Relaxed point defects in LaAlO3 (Pm-3m)

Each is one defect in a periodic cell, named by the atoms that it adds and removes. Nearby atoms may have rearranged, and its site needn't be the most stable one. Unless it was free, the lattice is the bulk crystal's, which may come from another functional.

Al in place of one O atom (Al17La16O47, charge +2, atomic moments summing to 0.6 μB), loosely relaxed in r2SCAN:
80
Lattice="7.5744 7.5744 0 7.5744 0 -7.5744 0 7.5744 -7.5744" pbc="T T T"
O 9.014 7.733 -13.261
Al 9.79 9.586 -13.256
O 13.057 11.365 -13.266
Al 13.307 13.249 -13.256
O 6.116 7.734 -13.247
Al 7.569 8.831 -13.237
O 9.775 11.39 -13.246
O 9.605 9.508 -11.393
O 9.517 13.26 -11.382
O 5.717 5.692 -11.345
O 9.435 5.705 -11.345
La 3.764 7.571 -11.322
La 11.392 7.57 -11.321
La 7.576 11.352 -11.329
La 11.425 11.388 -11.321
La 7.578 7.382 -11.028
O 5.797 3.782 -9.469
O 9.353 3.783 -9.486
O 2.006 7.562 -9.47
O 5.569 7.562 -9.466
O 9.58 7.559 -9.451
O 13.146 7.561 -9.49
O 7.577 9.348 -9.539
Al 5.673 9.476 -9.486
Al 9.479 9.475 -9.486
Al 13.244 9.476 -9.454
O 11.36 9.58 -9.464
O 9.352 11.359 -9.468
O 11.362 13.128 -9.471
Al 9.49 13.224 -9.515
Al 5.659 5.646 -9.42
Al 9.492 5.645 -9.42
O 5.799 11.357 -9.447
O 7.574 5.735 -9.339
La 7.577 3.775 -7.607
O 5.622 5.683 -7.554
O 9.529 5.664 -7.554
La 3.816 7.57 -7.618
La 11.337 7.569 -7.617
O 5.729 9.453 -7.586
O 9.422 9.469 -7.586
La 7.576 11.323 -7.584
La 11.296 11.386 -7.622
O 9.435 13.271 -7.591
La 7.575 7.565 -7.523
O 2.011 9.526 -7.544
O 13.129 9.508 -7.55
Al 5.355 2.017 -5.688
O 2.098 3.79 -5.676
O 5.353 3.819 -5.696
O 7.574 5.412 -5.686
Al 1.843 5.676 -5.682
Al 5.649 5.681 -5.682
Al 9.498 5.681 -5.681
O 3.702 6.007 -5.678
O 11.445 5.987 -5.677
O 5.936 7.555 -5.671
O 9.215 7.556 -5.69
O 3.909 9.186 -5.689
O 11.24 9.18 -5.686
Al 5.723 9.463 -5.682
Al 9.428 9.463 -5.682
O 7.575 9.664 -5.676
O 7.576 13.019 -5.684
O 5.549 1.96 -3.82
O 5.632 5.66 -3.809
La 7.58 7.567 -3.84
O 5.716 9.474 -3.779
O 9.432 9.454 -3.778
La 7.576 11.321 -3.778
La 3.726 3.812 -3.745
O 7.574 5.74 -2.01
Al 1.905 1.901 -1.879
O 3.788 2.007 -1.89
O 3.789 5.554 -1.898
Al 5.661 5.647 -1.942
O 7.576 9.345 -1.836
La 7.569 7.397 -0.327
La 3.85 3.812 -0.041
O 5.708 5.712 -0.016

Al in place of one O atom (Al17La16O47, charge +4, atomic moments summing to 0.5 μB), loosely relaxed in r2SCAN:
80
Lattice="7.5744 7.5744 0 7.5744 0 -7.5744 0 7.5744 -7.5744" pbc="T T T"
Al 13.312 13.217 -13.252
O 6.191 7.824 -13.238
O 8.941 7.845 -13.201
O 9.685 11.387 -13.242
O 13.109 11.356 -13.235
Al 9.76 9.583 -13.142
O 5.807 5.721 -11.368
O 9.336 5.688 -11.369
O 13.09 9.449 -11.363
O 9.716 9.538 -11.331
La 11.449 11.413 -11.312
La 11.308 15.141 -11.311
La 7.565 7.516 -11.153
O 7.576 9.448 -9.632
O 11.396 13.185 -9.552
O 5.795 3.788 -9.467
Al 5.679 5.695 -9.457
Al 9.47 5.699 -9.461
O 1.942 7.547 -9.466
O 9.569 7.594 -9.486
Al 13.316 9.469 -9.486
O 7.577 13.154 -9.535
Al 9.55 13.193 -9.523
O 9.359 3.791 -9.432
O 5.589 7.591 -9.433
O 13.203 7.553 -9.43
Al 5.644 9.48 -9.447
Al 9.506 9.48 -9.449
O 9.473 11.35 -9.424
O 7.573 5.799 -9.347
O 3.694 9.527 -9.188
O 11.457 9.531 -9.187
La 7.58 14.717 -7.97
La 7.581 4.016 -7.64
O 1.973 5.712 -7.588
O 5.569 5.664 -7.555
O 9.572 5.711 -7.559
O 13.187 5.684 -7.592
La 3.842 7.524 -7.616
La 11.306 7.53 -7.617
O 9.29 9.44 -7.574
O 5.856 9.493 -7.574
La 7.582 11.25 -7.58
La 3.838 11.405 -7.581
La 11.327 11.401 -7.582
La 7.575 7.605 -7.538
O 8.956 1.927 -7.372
O 6.185 1.958 -7.357
Al 7.569 1.368 -6.253
O 3.854 9.269 -5.898
O 11.296 9.263 -5.898
O 7.579 13.072 -5.832
O 2.049 3.775 -5.701
O 7.574 5.536 -5.72
Al 1.843 5.629 -5.677
Al 5.645 5.7 -5.664
Al 9.504 5.7 -5.666
O 5.841 7.573 -5.7
Al 5.697 9.464 -5.682
Al 9.455 9.459 -5.679
Al 5.385 2.007 -5.561
O 5.45 3.815 -5.608
O 3.694 5.95 -5.596
O 11.452 5.936 -5.604
O 9.31 7.572 -5.65
O 7.576 9.596 -5.534
La 7.57 7.573 -3.884
O 2.061 1.908 -3.784
O 5.436 1.909 -3.754
O 5.708 5.718 -3.794
O 9.453 5.662 -3.795
La 7.577 11.346 -3.792
La 3.698 3.832 -3.727
La 7.577 3.855 -3.727
La 3.84 7.571 -3.735
O 7.574 9.345 -2.105
O 3.756 5.614 -1.979
Al 5.603 5.623 -1.95
Al 1.833 1.896 -1.904
O 5.675 3.776 -1.905

Al in place of one O atom (Al17La16O47, charge -2, atomic moments summing to 0.6 μB), loosely relaxed in r2SCAN:
80
Lattice="7.5744 7.5744 0 7.5744 0 -7.5744 0 7.5744 -7.5744" pbc="T T T"
Al 7.583 9.326 -13.294
Al 9.791 9.41 -13.265
O 11.372 12.977 -13.259
Al 13.24 13.268 -13.253
O 7.575 5.948 -13.243
O 11.534 9.715 -13.226
O 13.242 13.233 -11.359
La 7.575 3.787 -11.337
La 7.577 7.521 -11.282
O 9.733 9.448 -11.338
La 11.356 11.357 -11.343
La 11.326 15.137 -11.328
O 7.574 9.59 -9.572
O 7.576 5.525 -9.497
Al 5.681 5.664 -9.474
Al 9.468 5.664 -9.474
O 3.786 5.791 -9.46
O 11.361 5.794 -9.463
O 5.814 7.556 -9.456
O 3.789 9.301 -9.512
O 11.364 9.307 -9.494
Al 5.661 9.462 -9.5
Al 9.489 9.461 -9.499
O 9.596 11.358 -9.471
O 13.124 11.357 -9.46
O 7.574 13.108 -9.467
Al 9.465 13.243 -9.462
O 9.334 7.557 -9.434
Al 13.236 9.461 -9.436
O 7.576 2.016 -9.331
La 7.572 3.826 -7.576
O 5.692 5.689 -7.583
O 9.457 5.663 -7.582
O 13.257 5.686 -7.576
La 7.573 7.544 -7.581
La 3.833 7.558 -7.619
La 11.323 7.558 -7.61
O 12.931 9.445 -7.599
O 2.248 9.477 -7.607
O 5.732 9.454 -7.598
O 9.413 9.473 -7.597
La 7.579 11.368 -7.6
La 11.362 11.359 -7.579
O 9.46 13.233 -7.576
Al 5.367 1.86 -5.679
O 3.614 2.127 -5.654
O 5.7 3.813 -5.689
O 9.397 3.802 -5.658
O 3.773 5.421 -5.688
Al 1.911 5.695 -5.681
Al 5.648 5.659 -5.68
Al 9.489 5.651 -5.678
O 7.568 5.816 -5.672
O 2.4 7.515 -5.696
O 9.624 7.545 -5.693
O 12.764 7.524 -5.669
O 5.523 7.555 -5.671
O 7.575 9.224 -5.704
Al 5.749 9.468 -5.68
Al 9.399 9.464 -5.681
O 5.972 11.372 -5.696
O 9.184 11.371 -5.67
O 5.428 1.907 -3.764
La 3.785 3.787 -3.775
La 7.564 3.806 -3.794
O 1.907 5.686 -3.786
O 5.678 5.668 -3.779
O 9.467 5.691 -3.778
La 3.82 7.56 -3.753
La 7.574 7.551 -3.778
O 9.368 9.446 -3.767
O 5.779 9.477 -3.764
Al 1.917 1.887 -1.864
O 2.026 3.781 -1.915
O 5.553 3.787 -1.878
Al 5.681 5.67 -1.89
O 5.812 7.559 -1.928
O 9.338 7.56 -1.899
La 7.569 7.537 -0.066
La 3.795 3.79 -0.01
